Relaxed crystal structures

LiAsSe2 (Cc), relaxed in PBE:
{"group": "Cc", "cell": {"a": 12.558, "b": 5.56, "c": 5.622, "beta": 112.57}, "sites": [["Li", "4a", 0, 0.2344, 0], ["As", "4a", 0.2156, 0.2788, 0.6713], ["Se", "4a", 0.0129, 0.2623, 0.5181], ["Se", "4a", 0.2589, 0.2751, 0.2719]]}

LiYSe2 (R-3m), relaxed in PBE:
{"group": "R-3m", "cell": {"a": 4.067, "c": 19.504}, "sites": [["Li", "3a", 0, 0, 0], ["Y", "3b", 0, 0, 0.5], ["Se", "6c", 0, 0, 0.251]]}

LiScSe2 (R-3m), relaxed in PBE:
{"group": "R-3m", "cell": {"a": 3.865, "c": 19.246}, "sites": [["Li", "3a", 0, 0, 0], ["Sc", "3b", 0, 0, 0.5], ["Se", "6c", 0, 0, 0.2474]]}

RbLiSe (P4/nmm), relaxed in PBE:
{"group": "P4/nmm", "origin": 2, "cell": {"a": 4.632, "c": 7.605}, "sites": [["Li", "2a", 0.75, 0.25, 0], ["Rb", "2c", 0.25, 0.25, 0.6634], ["Se", "2c", 0.25, 0.25, 0.1793]]}

Li3TaSe4 (P-43m), relaxed in PBE:
{"group": "P-43m", "cell": {"a": 6.311}, "sites": [["Ta", "1a", 0, 0, 0], ["Li", "3d", 0.5, 0, 0], ["Se", "4e", 0.2208, 0.2208, 0.2208]]}

LiLuSe2 (R-3m), relaxed in PBE:
{"group": "R-3m", "cell": {"a": 3.993, "c": 19.459}, "sites": [["Li", "3a", 0, 0, 0], ["Lu", "3b", 0, 0, 0.5], ["Se", "6c", 0, 0, 0.2498]]}

LiBSe2 (I-42d), relaxed in PBE:
{"group": "I-42d", "cell": {"a": 5.697, "c": 8.886}, "sites": [["Li", "4a", 0, 0, 0], ["B", "4b", 0, 0, 0.5], ["Se", "8d", 0.3168, 0.25, 0.125]]}

Li2SiSe3 (Cmc21), relaxed in PBE:
{"group": "Cmc2_1", "cell": {"a": 12.285, "b": 7.172, "c": 6.414}, "sites": [["Li", "8b", 0.1646, 0.3471, 0.005], ["Si", "4a", 0, 0.1634, 0.4877], ["Se", "8b", 0.1547, 0.3087, 0.3989], ["Se", "4a", 0, 0.1455, 0.8624]]}

Li2PSe3 (P-31m), relaxed in PBE:
{"group": "P-31m", "cell": {"a": 6.46, "c": 6.912}, "sites": [["Li", "2c", "1/3", "2/3", 0], ["Li", "2d", "1/3", "2/3", 0.5], ["P", "2e", 0, 0, 0.1677], ["Se", "6k", 0.3337, 0, 0.2432]]}

Li3PSe4 (Pmn21), relaxed in PBE:
{"group": "Pmn2_1", "cell": {"a": 8.246, "b": 6.964, "c": 6.586}, "sites": [["Li", "4b", 0.2416, 0.3112, 0], ["Li", "2a", 0, 0.1432, 0.485], ["P", "2a", 0, 0.8156, 0.9977], ["Se", "4b", 0.2226, 0.6657, 0.8871], ["Se", "2a", 0, 0.1168, 0.8827], ["Se", "2a", 0, 0.8037, 0.3375]]}
